Relaxed structures from a DFT study of interstitial H at the coincidence interface of C54 TiSi2(001) with bcc Ta(110)

They can include metastable forms and reference structures, such as a clean host or a free molecule. Learned potentials proposed many of the starting structures, and made any amorphous part.

A slab (HSi72Ta60Ti36), relaxed in r2SCAN with the first 33 atoms held:
169
Lattice="7.1153 4.1324 0 -7.2 12.3972 0 0 0 33.49" pbc="T T F"
Ta 2.035 4.507 12.971
Ta -0.79 9.544 13.303
Ta -2.353 11.867 13.297
Ta -1.022 14.981 13.343
Ta 0.564 1.54 13.354
Ta 3.406 1.986 13.377
Ta -0.773 4.052 13.422
Ta 4.842 4.965 13.412
Ta -2.115 6.433 13.356
Ta 0.659 7.025 13.376
Ta 3.507 7.469 13.354
Ta -3.633 8.828 13.431
Ta 0.491 12.584 13.43
Ta 2.095 10.055 13.56
Ta -5.242 11.346 13.56
Si 4.44 3.232 15.46
Si -0.367 5.791 15.47
Si -2.848 10.268 15.456
Si -0.292 11.151 15.455
Si 2.057 1.671 15.593
Ti 2.036 4.512 15.587
Si -3.042 7.256 15.608
Si 2.013 7.353 15.588
Si -0.079 14.169 15.589
Si -0.278 2.968 15.663
Ti 6.833 4.409 15.73
Si 4.355 6.055 15.655
Ti -0.439 8.493 15.702
Ti 4.353 8.743 15.731
Ti -2.695 12.928 15.699
Ti 1.993 12.774 15.815
Si 1.973 9.988 16.05
Si -5.097 11.433 16.051
Ta 1.314 2.972 6.508
Ta 4.163 3.528 6.512
Ta -0.099 5.486 6.513
Ta 2.75 6.041 6.508
Ta 5.59 6.573 6.518
Ta -1.557 7.955 6.532
Ta 1.312 8.522 6.531
Ta 4.16 9.089 6.517
Ta -2.995 10.424 6.543
Ta -0.142 10.983 6.543
Ta 2.704 11.54 6.54
Ta -4.448 12.887 6.529
Ta -1.579 13.453 6.53
Ta 1.275 14.002 6.538
Ta -0.18 16.454 6.515
Ta 0.606 1.456 8.72
Ta -0.817 3.963 8.709
Ta 2.032 4.507 8.686
Ta 4.882 5.051 8.708
Ta -2.239 6.445 8.747
Ta 0.606 7.007 8.72
Ta 3.459 7.557 8.721
Ta -0.834 9.474 8.749
Ta -2.303 11.934 8.747
Ta -3.742 14.402 8.718
Ta -0.898 14.964 8.743
Ta -3.698 8.911 8.771
Ta 2.022 10.036 8.767
Ta -5.159 11.373 8.764
Ta 0.561 12.497 8.77
Ta 1.278 2.923 10.995
Ta 4.162 3.523 11.012
Ta 6.998 4.079 11.043
Ta -0.098 5.489 11.017
Ta 2.787 6.09 10.993
Ta 5.591 6.574 11.049
Ta -1.533 7.944 11.043
Ta 4.183 9.069 11.049
Ta -1.605 13.463 11.036
Ta 1.333 8.558 11.071
Ta -3.012 10.414 11.061
Ta -0.126 10.993 11.063
Ta 2.705 11.528 11.111
Ta -4.469 12.851 11.068
Ta 1.272 14.013 11.108
Si 3.285 3.85 17.742
Si 0.791 5.178 17.744
Ti 0.88 2.433 17.833
Si -1.466 3.817 17.814
Si 5.543 5.213 17.806
Ti -1.558 6.552 17.764
Ti 3.196 6.596 17.83
Si 0.837 7.955 17.816
Si -1.627 9.285 17.81
Si -1.502 12.127 17.796
Si -3.969 13.464 17.817
Ti -1.57 14.868 17.75
Si -3.9 7.971 17.905
Si 3.203 9.301 17.95
Si -6.332 12.124 17.946
Si 0.767 13.449 17.895
Ti -3.856 10.694 17.956
Ti 0.725 10.724 17.951
Si 5.645 3.849 19.939
Si 3.171 5.167 19.947
Si -1.503 7.952 19.949
Si -1.616 13.472 19.93
Si 0.831 1.084 20.009
Ti 3.227 2.471 19.96
Si 0.888 3.865 19.957
Si -1.582 5.171 19.959
Ti 0.84 6.558 19.962
Ti 5.586 6.58 19.973
Si 3.245 7.953 20.018
Si -3.96 9.302 20.045
Si 0.793 9.275 20.001
Ti -1.561 10.711 19.969
Ti 3.196 10.705 20.021
Si -3.913 12.139 20.009
Si 0.841 12.113 20.021
Ti 0.812 14.841 20.014
Si -0.302 1.795 22.098
Si 2.006 3.158 22.122
Ti -0.341 4.525 22.124
Ti 4.42 4.514 22.087
Si -2.668 5.903 22.135
Si 2.076 5.907 22.133
Si -0.387 7.234 22.122
Si 4.366 7.238 22.135
Ti -2.718 8.625 22.136
Ti 2.007 8.63 22.136
Si -5.078 10.042 22.131
Si -0.343 10.021 22.099
Si -2.791 11.386 22.115
Si 1.964 11.407 22.101
Ti -5.154 12.785 22.125
Ti -0.393 12.787 22.092
Si -2.744 14.161 22.081
Si -0.446 15.507 22.077
Si 4.38 3.099 24.204
Ti 6.818 4.476 24.182
Si 2.057 10.095 24.219
Si -0.38 11.4 24.211
Ti 2.008 12.783 24.247
Si -0.319 14.168 24.222
Si 2.07 1.784 24.268
Si -0.353 3.123 24.256
Si -0.272 5.923 24.26
Si 4.476 5.858 24.253
Si -2.919 7.244 24.261
Si 1.994 7.233 24.302
Ti 4.349 8.618 24.317
Ti -0.279 8.683 24.254
Si -2.689 10.008 24.288
Si -5.158 11.387 24.279
Ti -2.762 12.789 24.264
Ti 2.016 4.529 24.357
Si -1.834 6.188 26.098
Si 2.436 8.832 26.26
Si -1.429 12.034 26.304
Ti -1.574 14.76 26.333
Ti 0.793 2.377 26.43
Si -1.485 3.603 26.351
Si 3.475 3.792 26.379
Si 5.689 5.046 26.375
Ti 3.332 6.436 26.421
Ti 0.454 7.156 26.417
Si -1.569 9.449 26.429
Ti -3.892 10.727 26.386
Ti 0.807 10.749 26.372
Si -6.353 12.063 26.384
Si -4.065 13.528 26.379
Si 0.799 13.51 26.406
Si -4.217 8.15 26.636
Si 1.382 4.818 26.983
H 1.206 3.583 27.965

A slab (HSi72Ta60Ti36), relaxed in r2SCAN with the first 33 atoms held:
169
Lattice="7.1153 4.1324 0 -7.2 12.3972 0 0 0 33.49" pbc="T T F"
Ta 2.035 4.507 12.971
Ta -0.79 9.544 13.303
Ta -2.353 11.867 13.297
Ta -1.022 14.981 13.343
Ta 0.564 1.54 13.354
Ta 3.406 1.986 13.377
Ta -0.773 4.052 13.422
Ta 4.842 4.965 13.412
Ta -2.115 6.433 13.356
Ta 0.659 7.025 13.376
Ta 3.507 7.469 13.354
Ta -3.633 8.828 13.431
Ta 0.491 12.584 13.43
Ta 2.095 10.055 13.56
Ta -5.242 11.346 13.56
Si 4.44 3.232 15.46
Si -0.367 5.791 15.47
Si -2.848 10.268 15.456
Si -0.292 11.151 15.455
Si 2.057 1.671 15.593
Ti 2.036 4.512 15.587
Si -3.042 7.256 15.608
Si 2.013 7.353 15.588
Si -0.079 14.169 15.589
Si -0.278 2.968 15.663
Ti 6.833 4.409 15.73
Si 4.355 6.055 15.655
Ti -0.439 8.493 15.702
Ti 4.353 8.743 15.731
Ti -2.695 12.928 15.699
Ti 1.993 12.774 15.815
Si 1.973 9.988 16.05
Si -5.097 11.433 16.051
Ta 1.314 2.972 6.508
Ta 4.163 3.527 6.512
Ta -0.099 5.486 6.513
Ta 2.75 6.041 6.508
Ta 5.59 6.573 6.518
Ta -1.557 7.955 6.532
Ta 1.311 8.522 6.531
Ta 4.16 9.088 6.517
Ta -2.995 10.424 6.543
Ta -0.142 10.983 6.543
Ta 2.704 11.539 6.54
Ta -4.448 12.886 6.529
Ta -1.579 13.453 6.53
Ta 1.275 14.002 6.538
Ta -0.18 16.454 6.515
Ta 0.605 1.456 8.72
Ta -0.818 3.963 8.709
Ta 2.033 4.506 8.686
Ta 4.882 5.051 8.708
Ta -2.239 6.445 8.747
Ta 0.606 7.007 8.72
Ta 3.459 7.557 8.721
Ta -0.834 9.474 8.749
Ta -2.303 11.934 8.747
Ta -3.742 14.402 8.718
Ta -0.898 14.964 8.743
Ta -3.698 8.911 8.771
Ta 2.022 10.036 8.767
Ta -5.159 11.373 8.764
Ta 0.561 12.497 8.77
Ta 1.278 2.922 10.995
Ta 4.162 3.523 11.012
Ta 6.998 4.079 11.043
Ta -0.098 5.489 11.017
Ta 2.787 6.09 10.993
Ta 5.591 6.574 11.049
Ta -1.533 7.944 11.043
Ta 4.183 9.068 11.049
Ta -1.604 13.462 11.036
Ta 1.333 8.558 11.071
Ta -3.012 10.414 11.061
Ta -0.126 10.993 11.063
Ta 2.705 11.528 11.111
Ta -4.469 12.851 11.068
Ta 1.273 14.013 11.108
Si 3.284 3.852 17.742
Si 0.792 5.179 17.741
Ti 0.88 2.433 17.833
Si -1.467 3.818 17.813
Si 5.543 5.213 17.805
Ti -1.557 6.554 17.764
Ti 3.196 6.598 17.83
Si 0.837 7.957 17.814
Si -1.628 9.286 17.811
Si -1.503 12.127 17.796
Si -3.968 13.462 17.814
Ti -1.572 14.867 17.75
Si -3.899 7.973 17.906
Si -6.334 12.12 17.946
Si 0.765 13.447 17.896
Si 3.204 9.304 17.95
Ti -3.857 10.692 17.957
Ti 0.726 10.725 17.952
Si 5.645 3.848 19.939
Si 3.173 5.167 19.943
Si -1.503 7.954 19.949
Si -1.618 13.471 19.932
Si 0.834 1.082 20.004
Ti 3.229 2.469 19.953
Si 0.887 3.865 19.956
Si -1.579 5.171 19.959
Ti 0.841 6.56 19.958
Ti 5.587 6.581 19.97
Si 3.247 7.953 20.018
Si -3.964 9.302 20.049
Si 0.794 9.277 20.003
Ti -1.562 10.711 19.97
Ti 3.196 10.708 20.024
Si -3.913 12.137 20.008
Si 0.842 12.111 20.026
Ti 0.811 14.838 20.018
Si -0.303 1.782 22.092
Si 2.005 3.147 22.108
Ti -0.341 4.525 22.124
Ti 4.415 4.513 22.086
Si -2.667 5.907 22.133
Si 2.071 5.911 22.128
Si -0.38 7.234 22.117
Si 4.37 7.24 22.131
Ti -2.717 8.635 22.14
Ti 2.012 8.636 22.137
Si -5.08 10.039 22.142
Si -0.339 10.024 22.095
Si -2.796 11.388 22.114
Si 1.962 11.402 22.115
Ti -5.158 12.776 22.119
Ti -0.398 12.785 22.095
Si -2.746 14.167 22.085
Si -0.451 15.504 22.081
Si 2.065 1.78 24.243
Si -0.331 3.107 24.242
Si 4.36 3.115 24.219
Ti 6.803 4.48 24.189
Ti -0.329 8.685 24.237
Si 2.122 10.095 24.221
Si -0.393 11.393 24.221
Si -0.334 14.164 24.228
Ti 2.027 4.529 24.323
Si -0.244 5.939 24.257
Si 4.473 5.87 24.252
Si 2.029 7.238 24.294
Si -2.881 7.257 24.257
Ti 4.389 8.623 24.316
Si -2.703 10.023 24.309
Si -5.179 11.388 24.285
Ti -2.757 12.79 24.259
Ti 2.001 12.784 24.267
H 0.806 8.892 25.713
Si -1.796 6.202 26.096
Ti 0.833 10.663 26.334
Si -1.435 12.023 26.344
Si -4.084 13.486 26.344
Ti -1.626 14.744 26.33
Ti 0.821 2.362 26.408
Si -1.472 3.5 26.361
Si 3.302 3.693 26.441
Si 5.633 5.022 26.378
Ti 3.285 6.43 26.412
Ti 0.513 7.224 26.415
Si 2.732 8.916 26.408
Ti -3.934 10.725 26.407
Si -6.399 12.048 26.392
Si 0.732 13.48 26.432
Si -1.618 9.511 26.516
Si -4.299 8.184 26.69
Si 1.31 4.792 26.969

A slab (Si72Ta60Ti36), relaxed in r2SCAN with the first 33 atoms held:
168
Lattice="7.1153 4.1324 0 -7.2 12.3972 0 0 0 33.49" pbc="T T F"
Ta 2.035 4.507 12.971
Ta -0.79 9.544 13.303
Ta -2.353 11.867 13.297
Ta -1.022 14.981 13.343
Ta 0.564 1.54 13.354
Ta 3.406 1.986 13.377
Ta -0.773 4.052 13.422
Ta 4.842 4.965 13.412
Ta -2.115 6.433 13.356
Ta 0.659 7.025 13.376
Ta 3.507 7.469 13.354
Ta -3.633 8.828 13.431
Ta 0.491 12.584 13.43
Ta 2.095 10.055 13.56
Ta -5.242 11.346 13.56
Si 4.44 3.232 15.46
Si -0.367 5.791 15.47
Si -2.848 10.268 15.456
Si -0.292 11.151 15.455
Si 2.057 1.671 15.593
Ti 2.036 4.512 15.587
Si -3.042 7.256 15.608
Si 2.013 7.353 15.588
Si -0.079 14.169 15.589
Si -0.278 2.968 15.663
Ti 6.833 4.409 15.73
Si 4.355 6.055 15.655
Ti -0.439 8.493 15.702
Ti 4.353 8.743 15.731
Ti -2.695 12.928 15.699
Ti 1.993 12.774 15.815
Si 1.973 9.988 16.05
Si -5.097 11.433 16.051
Ta 1.314 2.972 6.508
Ta 4.162 3.527 6.512
Ta -0.099 5.486 6.513
Ta 2.75 6.04 6.508
Ta 5.589 6.573 6.518
Ta -1.557 7.955 6.532
Ta 1.312 8.522 6.531
Ta 4.16 9.088 6.517
Ta -2.995 10.424 6.543
Ta -0.142 10.983 6.543
Ta 2.703 11.539 6.54
Ta -4.448 12.887 6.53
Ta -1.579 13.452 6.53
Ta 1.274 14.001 6.538
Ta -0.18 16.453 6.515
Ta 0.605 1.456 8.72
Ta -0.818 3.963 8.709
Ta 2.032 4.506 8.686
Ta 4.882 5.051 8.708
Ta -2.239 6.445 8.746
Ta 0.606 7.007 8.72
Ta 3.459 7.557 8.721
Ta -0.834 9.474 8.749
Ta -2.303 11.934 8.747
Ta -3.742 14.402 8.718
Ta -0.898 14.964 8.742
Ta -3.698 8.911 8.771
Ta 2.022 10.036 8.766
Ta -5.159 11.373 8.764
Ta 0.561 12.496 8.77
Ta 1.278 2.922 10.995
Ta 4.162 3.523 11.012
Ta 6.998 4.079 11.043
Ta -0.098 5.489 11.017
Ta 2.787 6.09 10.993
Ta 5.59 6.574 11.049
Ta -1.533 7.944 11.043
Ta 4.183 9.069 11.049
Ta -1.605 13.462 11.037
Ta 1.333 8.558 11.071
Ta -3.012 10.414 11.061
Ta -0.126 10.993 11.062
Ta 2.705 11.528 11.11
Ta -4.469 12.851 11.068
Ta 1.272 14.013 11.108
Si 3.286 3.852 17.742
Si 0.791 5.179 17.743
Ti 0.881 2.434 17.833
Si -1.466 3.817 17.815
Si 5.543 5.213 17.808
Ti -1.558 6.552 17.764
Ti 3.196 6.596 17.83
Si 0.838 7.955 17.815
Si -1.628 9.284 17.809
Si -1.504 12.128 17.797
Si -3.969 13.464 17.815
Ti -1.57 14.868 17.751
Si -3.899 7.971 17.906
Si -6.333 12.124 17.946
Si 0.767 13.449 17.896
Si 3.203 9.302 17.951
Ti -3.856 10.693 17.955
Ti 0.724 10.724 17.951
Si 5.645 3.849 19.942
Si 3.173 5.168 19.948
Si -1.502 7.951 19.949
Si -1.617 13.472 19.932
Si 0.833 1.085 20.007
Ti 3.228 2.47 19.956
Si 0.889 3.865 19.956
Si -1.582 5.171 19.96
Ti 0.84 6.559 19.962
Ti 5.587 6.581 19.977
Si 3.246 7.952 20.02
Si -3.962 9.303 20.042
Si 0.79 9.275 20.001
Ti -1.561 10.71 19.968
Ti 3.195 10.706 20.023
Si -3.914 12.139 20.004
Si 0.839 12.114 20.023
Ti 0.81 14.842 20.015
Si -0.3 1.788 22.099
Si 2.005 3.154 22.115
Ti -0.341 4.526 22.122
Ti 4.419 4.517 22.09
Si -2.67 5.9 22.14
Si 2.075 5.908 22.129
Si -0.387 7.233 22.126
Si 4.369 7.247 22.142
Ti -2.722 8.623 22.131
Ti 2.007 8.632 22.133
Si -5.082 10.039 22.13
Si -0.346 10.019 22.103
Si -2.792 11.385 22.106
Si 1.958 11.402 22.102
Ti -5.151 12.782 22.119
Ti -0.397 12.787 22.095
Si -2.742 14.175 22.083
Si -0.445 15.509 22.087
Si -0.323 3.123 24.247
Si 4.373 3.112 24.221
Ti 6.818 4.484 24.203
Si -2.929 7.253 24.249
Si 2.054 10.091 24.223
Si -0.391 11.397 24.217
Ti -2.755 12.788 24.245
Ti 1.995 12.782 24.245
Si -0.328 14.168 24.23
Si 2.083 1.778 24.252
Ti 2.025 4.543 24.343
Si -0.265 5.913 24.262
Si 4.471 5.871 24.254
Si 1.999 7.249 24.294
Ti 4.362 8.621 24.344
Ti -0.29 8.675 24.262
Si -2.699 10.009 24.279
Si -5.158 11.385 24.275
Si -1.834 6.254 26.088
Si -1.455 3.496 26.349
Si 2.456 8.847 26.268
Si -1.454 12.044 26.312
Ti -1.603 14.762 26.339
Ti 0.823 2.342 26.405
Si 3.311 3.682 26.447
Si 5.624 5.031 26.374
Ti 3.287 6.415 26.407
Ti 0.501 7.134 26.402
Si -1.585 9.449 26.422
Ti -3.901 10.704 26.392
Ti 0.792 10.738 26.375
Si -6.345 12.019 26.385
Si -4.053 13.464 26.356
Si 0.787 13.492 26.41
Si -4.219 8.124 26.623
Si 1.321 4.762 27.004
